Relaxed structures from a DFT study of Mn at the Σ3 (112)[1-10] symmetric tilt grain boundary in bcc Mo

They can include metastable forms and reference structures, such as a clean host or a free molecule. Learned potentials proposed many of the starting structures, and made any amorphous part.

A periodic cell (1 Mn and 119 Mo atoms, net moment 2.9 μB), relaxed in r2SCAN with the first 18 atoms held:
120
Lattice="8.9117 0 0 4.4559 8.186 0 0 0 25.8702" pbc="T T T"
Mo 2.228 0.467 0
Mo 6.684 0.467 0
Mo 2.228 3.196 0
Mo 6.684 3.196 0
Mo 6.684 5.924 0
Mo 11.14 5.924 0
Mo 4.456 2.271 1.358
Mo 8.912 2.271 1.358
Mo 4.456 5 1.358
Mo 8.912 5 1.358
Mo 4.456 7.728 1.358
Mo 8.912 7.728 1.358
Mo 4.456 2.271 24.513
Mo 8.912 2.271 24.513
Mo 4.456 5 24.513
Mo 8.912 5 24.513
Mo 4.456 7.728 24.513
Mo 8.912 7.728 24.513
Mo 2.227 1.377 2.614
Mo 6.683 1.377 2.615
Mo 6.683 4.105 2.613
Mo 11.138 4.105 2.614
Mo 6.683 6.834 2.613
Mo 11.139 6.834 2.613
Mo 4.454 0.456 3.901
Mo 8.909 0.455 3.904
Mo 4.454 3.184 3.902
Mo 8.909 3.187 3.9
Mo 4.453 5.912 3.9
Mo 8.909 5.911 3.903
Mo 2.223 2.283 5.184
Mo 6.681 2.284 5.184
Mo 6.679 5.014 5.184
Mo 11.137 5.014 5.183
Mo 6.68 7.74 5.184
Mo 11.136 7.74 5.185
Mo 4.452 1.38 6.477
Mo 8.908 1.384 6.468
Mo 4.452 4.111 6.476
Mo 8.908 4.103 6.482
Mo 4.453 6.84 6.475
Mo 8.909 6.837 6.472
Mo 2.227 0.478 7.765
Mo 6.678 0.479 7.765
Mo 2.221 3.21 7.764
Mo 6.685 3.209 7.764
Mo 6.684 5.933 7.764
Mo 11.133 5.933 7.765
Mo 4.451 2.308 9.041
Mo 4.45 7.75 9.024
Mo 8.907 7.757 9.047
Mo 8.907 2.282 9.075
Mo 4.451 5.028 9.05
Mo 8.907 5.044 9.052
Mo 2.232 1.389 10.326
Mo 6.667 1.389 10.326
Mo 6.678 4.112 10.329
Mo 11.134 4.112 10.33
Mo 6.648 6.854 10.347
Mo 11.162 6.852 10.347
Mo 4.449 0.485 11.571
Mn 8.904 0.524 11.555
Mo 4.448 3.221 11.586
Mo 8.904 3.243 11.582
Mo 4.449 5.942 11.591
Mo 8.904 5.951 11.584
Mo 2.197 2.244 12.916
Mo 6.697 2.243 12.916
Mo 6.675 4.983 12.947
Mo 11.129 4.983 12.947
Mo 6.677 7.701 12.948
Mo 11.129 7.702 12.947
Mo 8.903 0.414 14.248
Mo 4.447 0.425 14.281
Mo 4.447 3.142 14.285
Mo 8.903 3.163 14.292
Mo 4.447 5.877 14.299
Mo 8.903 5.888 14.292
Mo 2.213 1.333 15.544
Mo 6.683 1.332 15.543
Mo 2.219 4.059 15.546
Mo 6.678 4.059 15.545
Mo 6.677 6.79 15.542
Mo 11.131 6.79 15.543
Mo 4.45 2.254 16.823
Mo 8.906 2.253 16.819
Mo 4.45 4.983 16.831
Mo 8.906 4.988 16.834
Mo 4.45 7.713 16.819
Mo 8.906 7.718 16.827
Mo 2.223 0.439 18.108
Mo 6.68 0.439 18.108
Mo 2.222 3.167 18.111
Mo 6.68 3.167 18.11
Mo 6.678 5.897 18.108
Mo 11.136 5.896 18.109
Mo 4.452 1.349 19.398
Mo 8.907 1.346 19.398
Mo 4.452 4.076 19.399
Mo 8.907 4.075 19.398
Mo 4.452 6.807 19.4
Mo 8.908 6.807 19.401
Mo 2.224 2.259 20.691
Mo 6.68 2.259 20.691
Mo 6.68 4.988 20.692
Mo 11.136 4.988 20.693
Mo 6.68 7.716 20.692
Mo 11.136 7.716 20.692
Mo 4.453 0.439 21.972
Mo 8.909 0.44 21.971
Mo 4.453 3.167 21.972
Mo 8.909 3.167 21.972
Mo 4.453 5.895 21.971
Mo 8.909 5.895 21.971
Mo 2.227 1.367 23.258
Mo 6.683 1.366 23.258
Mo 6.683 4.095 23.258
Mo 11.139 4.095 23.258
Mo 6.683 6.824 23.258
Mo 11.139 6.824 23.258

A periodic cell (1 Mn and 119 Mo atoms, net moment 2.9 μB), relaxed in r2SCAN with the first 18 atoms held:
120
Lattice="8.9117 0 0 4.4559 8.186 0 0 0 25.8702" pbc="T T T"
Mo 2.228 0.467 0
Mo 6.684 0.467 0
Mo 2.228 3.196 0
Mo 6.684 3.196 0
Mo 6.684 5.924 0
Mo 11.14 5.924 0
Mo 4.456 2.271 1.358
Mo 8.912 2.271 1.358
Mo 4.456 5 1.358
Mo 8.912 5 1.358
Mo 4.456 7.728 1.358
Mo 8.912 7.728 1.358
Mo 4.456 2.271 24.513
Mo 8.912 2.271 24.513
Mo 4.456 5 24.513
Mo 8.912 5 24.513
Mo 4.456 7.728 24.513
Mo 8.912 7.728 24.513
Mo 2.227 1.372 2.614
Mo 6.683 1.372 2.614
Mo 6.683 4.101 2.613
Mo 11.139 4.101 2.613
Mo 6.683 6.83 2.614
Mo 11.139 6.829 2.613
Mo 4.454 0.448 3.899
Mo 8.909 0.448 3.898
Mo 4.453 3.177 3.901
Mo 8.91 3.177 3.9
Mo 4.453 5.905 3.9
Mo 8.909 5.905 3.899
Mo 2.224 2.27 5.182
Mo 6.68 2.272 5.182
Mo 6.68 4.999 5.181
Mo 11.136 5.002 5.182
Mo 6.68 7.728 5.182
Mo 11.136 7.729 5.184
Mo 4.452 1.367 6.474
Mo 8.908 1.367 6.474
Mo 4.451 4.095 6.472
Mo 8.909 4.096 6.472
Mo 4.454 6.825 6.472
Mo 8.906 6.825 6.472
Mo 2.225 0.459 7.76
Mo 6.681 0.459 7.762
Mo 2.224 3.191 7.764
Mo 6.68 3.188 7.766
Mo 6.68 5.916 7.766
Mo 11.136 5.914 7.772
Mo 4.452 2.283 9.043
Mo 8.906 2.283 9.043
Mo 4.446 5.014 9.043
Mo 8.911 5.013 9.043
Mo 4.451 7.742 9.046
Mo 8.906 7.742 9.046
Mo 2.22 1.359 10.327
Mo 6.677 1.357 10.331
Mo 2.221 4.071 10.345
Mo 6.677 4.084 10.329
Mo 6.677 6.81 10.329
Mo 11.133 6.824 10.336
Mo 4.43 0.471 11.595
Mo 8.921 0.472 11.594
Mo 4.447 3.191 11.586
Mo 8.904 3.192 11.587
Mo 4.445 5.915 11.577
Mo 8.907 5.915 11.576
Mn 2.219 2.212 12.938
Mo 6.674 2.254 12.938
Mo 6.674 4.989 12.938
Mo 11.13 4.989 12.938
Mo 6.673 7.658 12.938
Mo 11.131 7.721 12.938
Mo 4.429 0.462 14.277
Mo 8.92 0.462 14.278
Mo 4.447 3.182 14.286
Mo 8.903 3.181 14.285
Mo 4.443 5.906 14.294
Mo 8.906 5.906 14.294
Mo 2.219 1.353 15.547
Mo 6.676 1.351 15.542
Mo 2.22 4.065 15.527
Mo 6.676 4.078 15.544
Mo 6.676 6.804 15.544
Mo 11.132 6.818 15.537
Mo 4.451 2.277 16.83
Mo 8.904 2.277 16.83
Mo 4.445 5.007 16.83
Mo 8.911 5.007 16.83
Mo 4.451 7.735 16.827
Mo 8.906 7.736 16.827
Mo 2.224 0.454 18.112
Mo 6.679 0.453 18.11
Mo 2.223 3.185 18.107
Mo 6.679 3.183 18.105
Mo 6.679 5.91 18.107
Mo 11.135 5.908 18.099
Mo 4.452 1.363 19.398
Mo 8.908 1.363 19.398
Mo 4.451 4.091 19.4
Mo 8.908 4.091 19.4
Mo 4.454 6.821 19.4
Mo 8.906 6.821 19.4
Mo 2.224 2.268 20.69
Mo 6.68 2.27 20.69
Mo 6.68 4.997 20.691
Mo 11.136 5 20.69
Mo 6.68 7.726 20.69
Mo 11.136 7.727 20.688
Mo 4.454 0.446 21.972
Mo 8.908 0.446 21.973
Mo 4.453 3.175 21.97
Mo 8.909 3.175 21.971
Mo 4.453 5.903 21.971
Mo 8.909 5.903 21.972
Mo 2.227 1.37 23.258
Mo 6.683 1.37 23.258
Mo 6.683 4.099 23.258
Mo 11.139 4.099 23.258
Mo 6.683 6.828 23.257
Mo 11.138 6.827 23.258

A periodic cell (1 Mn and 119 Mo atoms, net moment 2.9 μB), relaxed in r2SCAN with the first 18 atoms held:
120
Lattice="8.9117 0 0 4.4559 8.186 0 0 0 25.8702" pbc="T T T"
Mo 2.228 0.467 0
Mo 6.684 0.467 0
Mo 2.228 3.196 0
Mo 6.684 3.196 0
Mo 6.684 5.924 0
Mo 11.14 5.924 0
Mo 4.456 2.271 1.358
Mo 8.912 2.271 1.358
Mo 4.456 5 1.358
Mo 8.912 5 1.358
Mo 4.456 7.728 1.358
Mo 8.912 7.728 1.358
Mo 4.456 2.271 24.513
Mo 8.912 2.271 24.513
Mo 4.456 5 24.513
Mo 8.912 5 24.513
Mo 4.456 7.728 24.513
Mo 8.912 7.728 24.513
Mo 2.227 1.37 2.615
Mo 6.683 1.371 2.614
Mo 6.683 4.099 2.614
Mo 11.139 4.1 2.614
Mo 6.683 6.827 2.613
Mo 11.139 6.827 2.617
Mo 4.453 0.445 3.901
Mo 8.91 0.446 3.901
Mo 4.452 3.175 3.899
Mo 8.911 3.175 3.899
Mo 4.455 5.904 3.899
Mo 8.909 5.904 3.899
Mo 2.224 2.268 5.176
Mo 6.68 2.267 5.184
Mo 6.68 4.996 5.184
Mo 11.136 4.991 5.188
Mo 6.68 7.724 5.181
Mo 11.136 7.724 5.18
Mo 4.455 1.361 6.47
Mo 8.906 1.361 6.471
Mo 4.448 4.092 6.468
Mo 8.912 4.092 6.468
Mo 4.45 6.816 6.471
Mo 8.91 6.816 6.471
Mo 2.224 0.448 7.741
Mo 6.681 0.446 7.76
Mo 2.225 3.163 7.783
Mo 6.68 3.183 7.759
Mo 6.68 5.906 7.764
Mo 11.136 5.922 7.767
Mo 4.468 2.279 9.029
Mo 8.89 2.279 9.029
Mo 4.449 5.002 9.038
Mo 8.908 5.002 9.038
Mo 4.476 7.747 9.056
Mo 8.881 7.748 9.056
Mn 2.221 1.348 10.319
Mo 6.677 1.342 10.323
Mo 6.677 4.07 10.329
Mo 11.132 4.086 10.317
Mo 6.677 6.787 10.322
Mo 11.133 6.803 10.324
Mo 4.456 0.432 11.588
Mo 8.895 0.432 11.587
Mo 4.424 3.15 11.558
Mo 8.928 3.148 11.558
Mo 4.446 5.899 11.577
Mo 8.905 5.9 11.576
Mo 2.219 2.27 12.941
Mo 6.674 2.259 12.93
Mo 6.674 4.978 12.928
Mo 11.129 4.991 12.931
Mo 6.674 7.727 12.91
Mo 11.13 7.711 12.934
Mo 4.447 0.465 14.29
Mo 8.902 0.466 14.29
Mo 4.445 3.193 14.285
Mo 8.904 3.194 14.285
Mo 4.448 5.921 14.289
Mo 8.901 5.921 14.289
Mo 2.22 1.36 15.539
Mo 6.676 1.362 15.538
Mo 6.676 4.088 15.542
Mo 11.132 4.091 15.544
Mo 6.676 6.821 15.538
Mo 11.132 6.819 15.544
Mo 4.45 2.287 16.828
Mo 8.907 2.288 16.828
Mo 4.452 5.016 16.827
Mo 8.905 5.016 16.827
Mo 4.451 7.745 16.828
Mo 8.906 7.745 16.828
Mo 2.223 0.462 18.107
Mo 6.679 0.462 18.108
Mo 2.223 3.19 18.107
Mo 6.679 3.19 18.108
Mo 6.679 5.919 18.108
Mo 11.135 5.919 18.11
Mo 4.451 1.368 19.401
Mo 8.908 1.368 19.401
Mo 4.452 4.097 19.4
Mo 8.907 4.097 19.4
Mo 4.452 6.825 19.4
Mo 8.907 6.825 19.4
Mo 2.224 2.274 20.691
Mo 6.68 2.274 20.691
Mo 6.68 5.003 20.691
Mo 11.136 5.003 20.691
Mo 6.68 7.731 20.691
Mo 11.136 7.732 20.691
Mo 4.453 0.449 21.971
Mo 8.909 0.449 21.971
Mo 4.453 3.178 21.971
Mo 8.909 3.178 21.972
Mo 4.453 5.906 21.971
Mo 8.909 5.907 21.972
Mo 2.227 1.372 23.258
Mo 6.683 1.372 23.258
Mo 6.683 4.1 23.258
Mo 11.139 4.101 23.258
Mo 6.683 6.829 23.259
Mo 11.139 6.829 23.258

A slab (1 Mn and 119 Mo atoms, net moment 3.7 μB), relaxed in r2SCAN with the first 18 atoms held:
120
Lattice="8.9117 0 0 4.4559 8.186 0 0 0 37.14" pbc="T T F"
Mo 4.454 2.361 16.59
Mo 8.91 2.361 16.59
Mo 4.454 5.09 16.59
Mo 8.91 5.09 16.59
Mo 4.454 7.818 16.59
Mo 8.91 7.818 16.59
Mo 2.226 0.507 17.919
Mo 6.682 0.507 17.919
Mo 2.226 3.236 17.919
Mo 6.682 3.236 17.919
Mo 6.682 5.965 17.919
Mo 11.138 5.965 17.919
Mo 4.454 2.205 19.281
Mo 8.91 2.205 19.281
Mo 4.454 4.934 19.281
Mo 8.91 4.934 19.281
Mo 4.454 7.663 19.281
Mo 8.91 7.663 19.281
Mn 8.907 0.456 6.385
Mo 4.453 0.47 6.517
Mo 4.45 3.199 6.52
Mo 8.907 3.276 6.516
Mo 4.453 5.844 6.515
Mo 8.907 5.998 6.528
Mo 2.258 1.433 7.608
Mo 6.645 1.433 7.608
Mo 6.708 4.146 7.596
Mo 11.107 4.147 7.595
Mo 6.627 6.885 7.587
Mo 11.188 6.884 7.587
Mo 8.91 2.362 8.842
Mo 4.453 2.392 8.891
Mo 4.454 5.094 8.876
Mo 8.909 5.144 8.882
Mo 4.453 7.831 8.923
Mo 8.909 7.841 8.884
Mo 2.224 0.549 10.16
Mo 6.684 0.549 10.159
Mo 2.215 3.276 10.166
Mo 6.693 3.276 10.167
Mo 6.688 5.999 10.162
Mo 11.132 5.998 10.162
Mo 4.454 1.445 11.482
Mo 8.91 1.455 11.491
Mo 4.454 4.177 11.483
Mo 8.91 4.171 11.476
Mo 4.454 6.912 11.466
Mo 8.91 6.909 11.491
Mo 6.68 7.8 12.749
Mo 11.139 7.8 12.749
Mo 2.223 2.342 12.754
Mo 6.685 2.343 12.754
Mo 6.678 5.077 12.754
Mo 11.142 5.077 12.754
Mo 4.454 0.537 14.036
Mo 8.909 0.53 14.03
Mo 4.454 3.264 14.034
Mo 8.91 3.268 14.036
Mo 4.454 5.991 14.04
Mo 8.91 5.992 14.032
Mo 2.226 1.452 15.311
Mo 6.683 1.452 15.311
Mo 6.682 4.18 15.314
Mo 11.137 4.179 15.313
Mo 6.683 6.91 15.315
Mo 11.137 6.909 15.314
Mo 2.226 1.326 20.534
Mo 6.683 1.325 20.534
Mo 2.227 4.054 20.534
Mo 6.683 4.054 20.534
Mo 6.683 6.783 20.534
Mo 11.138 6.783 20.534
Mo 4.455 0.399 21.832
Mo 8.911 0.398 21.833
Mo 4.455 3.127 21.832
Mo 8.911 3.127 21.832
Mo 4.455 5.855 21.832
Mo 8.911 5.856 21.832
Mo 2.228 2.228 23.103
Mo 6.684 2.228 23.103
Mo 6.684 4.956 23.103
Mo 11.139 4.956 23.103
Mo 6.684 7.685 23.104
Mo 11.14 7.685 23.103
Mo 4.456 1.304 24.397
Mo 8.912 1.304 24.397
Mo 4.456 4.033 24.397
Mo 8.912 4.033 24.397
Mo 4.456 6.761 24.398
Mo 8.912 6.762 24.397
Mo 2.228 0.409 25.661
Mo 6.684 0.409 25.661
Mo 2.228 3.138 25.661
Mo 6.684 3.138 25.661
Mo 6.684 5.867 25.661
Mo 11.14 5.867 25.661
Mo 4.456 2.237 26.988
Mo 8.912 2.237 26.988
Mo 4.456 4.965 26.988
Mo 8.912 4.965 26.988
Mo 4.456 7.694 26.988
Mo 8.912 7.694 26.988
Mo 2.229 1.353 28.266
Mo 6.684 1.353 28.266
Mo 2.229 4.082 28.266
Mo 6.684 4.082 28.266
Mo 6.684 6.811 28.266
Mo 11.14 6.811 28.266
Mo 4.456 0.369 29.558
Mo 8.912 0.369 29.558
Mo 4.456 3.098 29.558
Mo 8.912 3.098 29.558
Mo 4.456 5.827 29.558
Mo 8.912 5.827 29.558
Mo 2.229 2.174 30.636
Mo 6.684 2.174 30.636
Mo 6.684 4.903 30.636
Mo 11.14 4.903 30.636
Mo 6.684 7.632 30.636
Mo 11.14 7.632 30.636

A slab (1 Mn and 119 Mo atoms, net moment 3 μB), relaxed in r2SCAN with the first 18 atoms held:
120
Lattice="8.9117 0 0 4.4559 8.186 0 0 0 37.14" pbc="T T F"
Mo 4.454 2.361 16.59
Mo 8.91 2.361 16.59
Mo 4.454 5.09 16.59
Mo 8.91 5.09 16.59
Mo 4.454 7.818 16.59
Mo 8.91 7.818 16.59
Mo 2.226 0.507 17.919
Mo 6.682 0.507 17.919
Mo 2.226 3.236 17.919
Mo 6.682 3.236 17.919
Mo 6.682 5.965 17.919
Mo 11.138 5.965 17.919
Mo 4.454 2.205 19.281
Mo 8.91 2.205 19.281
Mo 4.454 4.934 19.281
Mo 8.91 4.934 19.281
Mo 4.454 7.663 19.281
Mo 8.91 7.663 19.281
Mo 4.453 0.482 6.511
Mo 8.909 0.482 6.511
Mo 4.453 3.21 6.511
Mo 8.909 3.21 6.511
Mo 4.453 5.939 6.511
Mo 8.909 5.939 6.511
Mo 2.225 1.407 7.586
Mo 6.681 1.406 7.586
Mo 6.681 4.135 7.586
Mo 11.137 4.135 7.586
Mo 6.681 6.864 7.586
Mo 11.137 6.864 7.586
Mo 4.455 2.392 8.879
Mo 8.911 2.392 8.879
Mo 4.455 5.12 8.879
Mo 8.911 5.12 8.879
Mo 4.455 7.849 8.879
Mo 8.911 7.849 8.879
Mo 2.227 0.546 10.158
Mo 6.683 0.546 10.158
Mo 2.227 3.275 10.158
Mo 6.683 3.275 10.158
Mo 6.683 6.003 10.158
Mo 11.139 6.003 10.158
Mo 4.455 1.45 11.486
Mo 8.911 1.45 11.486
Mo 4.455 4.179 11.486
Mo 8.911 4.178 11.486
Mo 4.455 6.907 11.486
Mo 8.911 6.907 11.486
Mo 2.227 2.341 12.752
Mo 6.682 2.341 12.752
Mo 6.682 5.07 12.752
Mo 11.138 5.07 12.752
Mo 6.682 7.798 12.752
Mo 11.138 7.798 12.752
Mo 4.455 0.535 14.035
Mo 8.911 0.535 14.035
Mo 4.455 3.264 14.035
Mo 8.911 3.264 14.035
Mo 4.455 5.993 14.035
Mo 8.911 5.993 14.035
Mo 2.226 1.451 15.311
Mo 6.683 1.451 15.311
Mo 6.682 4.179 15.311
Mo 11.138 4.179 15.311
Mo 6.683 6.908 15.311
Mo 11.138 6.908 15.311
Mo 2.225 1.327 20.534
Mo 6.682 1.327 20.534
Mo 2.226 4.054 20.533
Mo 6.682 4.055 20.532
Mo 6.682 6.784 20.532
Mo 11.137 6.784 20.532
Mo 4.454 0.399 21.831
Mo 8.91 0.396 21.834
Mo 4.454 3.128 21.832
Mo 8.909 3.13 21.831
Mo 4.454 5.855 21.828
Mo 8.91 5.857 21.832
Mo 2.227 2.229 23.103
Mo 6.682 2.229 23.103
Mo 6.681 4.959 23.103
Mo 11.14 4.959 23.103
Mo 6.682 7.687 23.105
Mo 11.138 7.687 23.105
Mo 4.455 1.303 24.4
Mo 8.911 1.311 24.392
Mo 4.455 4.035 24.402
Mo 8.911 4.031 24.4
Mo 4.455 6.764 24.404
Mo 8.911 6.764 24.393
Mo 2.229 0.409 25.66
Mo 6.68 0.41 25.66
Mo 2.227 3.14 25.659
Mo 6.683 3.139 25.659
Mo 6.687 5.864 25.66
Mo 11.134 5.864 25.659
Mo 4.454 2.238 26.991
Mo 8.91 2.222 26.991
Mo 4.454 4.962 26.995
Mo 8.91 4.972 26.978
Mo 4.454 7.694 26.958
Mo 8.91 7.69 26.991
Mo 2.221 1.354 28.263
Mo 6.687 1.354 28.264
Mo 2.223 4.078 28.258
Mo 6.686 4.078 28.258
Mo 6.66 6.823 28.272
Mo 11.161 6.823 28.272
Mo 8.91 3.146 29.527
Mo 4.455 0.344 29.581
Mn 8.91 0.373 29.596
Mo 4.454 3.085 29.561
Mo 4.455 5.809 29.551
Mo 8.91 5.829 29.553
Mo 2.193 2.168 30.607
Mo 6.717 2.169 30.607
Mo 6.687 4.904 30.633
Mo 11.133 4.904 30.632
Mo 6.746 7.589 30.644
Mo 11.076 7.589 30.644

A slab (1 Mn and 120 Mo atoms, net moment 3.8 μB), relaxed in r2SCAN with the first 18 atoms held:
121
Lattice="8.9117 0 0 4.4559 8.186 0 0 0 37.14" pbc="T T F"
Mo 4.454 2.361 16.59
Mo 8.91 2.361 16.59
Mo 4.454 5.09 16.59
Mo 8.91 5.09 16.59
Mo 4.454 7.818 16.59
Mo 8.91 7.818 16.59
Mo 2.226 0.507 17.919
Mo 6.682 0.507 17.919
Mo 2.226 3.236 17.919
Mo 6.682 3.236 17.919
Mo 6.682 5.965 17.919
Mo 11.138 5.965 17.919
Mo 4.454 2.205 19.281
Mo 8.91 2.205 19.281
Mo 4.454 4.934 19.281
Mo 8.91 4.934 19.281
Mo 4.454 7.663 19.281
Mo 8.91 7.663 19.281
Mo 4.452 0.483 6.511
Mo 8.908 0.483 6.511
Mo 4.452 3.212 6.511
Mo 8.908 3.212 6.511
Mo 4.452 5.941 6.511
Mo 8.908 5.941 6.511
Mo 2.224 1.408 7.585
Mo 6.68 1.408 7.585
Mo 6.68 4.137 7.585
Mo 11.136 4.137 7.585
Mo 6.68 6.865 7.586
Mo 11.136 6.865 7.585
Mo 4.454 2.393 8.878
Mo 8.91 2.393 8.878
Mo 4.454 5.122 8.878
Mo 8.91 5.122 8.878
Mo 4.454 7.85 8.878
Mo 8.91 7.851 8.878
Mo 2.227 0.547 10.158
Mo 6.682 0.547 10.158
Mo 2.226 3.276 10.158
Mo 6.682 3.276 10.158
Mo 6.682 6.005 10.158
Mo 11.138 6.005 10.158
Mo 4.454 1.451 11.486
Mo 8.91 1.451 11.486
Mo 4.454 4.18 11.486
Mo 8.91 4.18 11.486
Mo 4.454 6.908 11.486
Mo 8.91 6.908 11.486
Mo 2.226 2.342 12.752
Mo 6.682 2.342 12.752
Mo 6.682 5.07 12.752
Mo 11.138 5.071 12.752
Mo 6.682 7.799 12.752
Mo 11.138 7.799 12.752
Mo 4.454 0.536 14.034
Mo 8.91 0.536 14.034
Mo 4.454 3.265 14.034
Mo 8.91 3.265 14.034
Mo 4.454 5.994 14.034
Mo 8.91 5.994 14.034
Mo 2.226 1.452 15.311
Mo 6.682 1.452 15.311
Mo 6.682 4.18 15.311
Mo 11.138 4.18 15.311
Mo 6.682 6.909 15.311
Mo 11.138 6.909 15.311
Mo 2.227 1.326 20.533
Mo 6.682 1.326 20.533
Mo 2.227 4.056 20.534
Mo 6.682 4.057 20.534
Mo 6.682 6.785 20.532
Mo 11.138 6.785 20.532
Mo 4.454 0.4 21.83
Mo 8.91 0.399 21.829
Mo 4.455 3.128 21.831
Mo 8.91 3.127 21.83
Mo 4.454 5.858 21.829
Mo 8.91 5.858 21.83
Mo 2.226 2.23 23.102
Mo 6.684 2.231 23.102
Mo 6.683 4.958 23.098
Mo 11.138 4.958 23.098
Mo 6.683 7.688 23.104
Mo 11.139 7.688 23.105
Mo 4.455 1.307 24.397
Mo 8.911 1.311 24.398
Mo 4.455 4.036 24.397
Mo 8.911 4.039 24.396
Mo 4.455 6.765 24.396
Mo 8.911 6.768 24.399
Mo 2.226 0.415 25.66
Mo 6.683 0.415 25.66
Mo 2.227 3.144 25.661
Mo 6.684 3.143 25.661
Mo 6.687 5.871 25.667
Mo 11.135 5.871 25.667
Mo 4.455 2.236 26.985
Mo 8.91 2.246 26.981
Mo 4.455 4.967 26.983
Mo 8.911 4.962 26.991
Mo 4.455 7.689 26.973
Mo 8.911 7.693 26.992
Mo 2.228 1.356 28.256
Mo 6.682 1.355 28.257
Mo 6.685 4.088 28.265
Mo 11.136 4.088 28.265
Mo 6.691 6.806 28.256
Mo 11.13 6.806 28.257
Mo 8.91 0.354 29.514
Mo 4.455 3.108 29.547
Mo 4.454 5.821 29.545
Mo 4.453 0.361 29.568
Mo 8.909 3.114 29.601
Mo 8.91 5.844 29.562
Mo 2.247 2.182 30.649
Mo 6.673 4.916 30.642
Mo 11.148 4.915 30.643
Mo 6.66 2.18 30.65
Mo 6.649 7.671 30.663
Mo 11.172 7.67 30.662
Mn 8.911 1.3 31.979
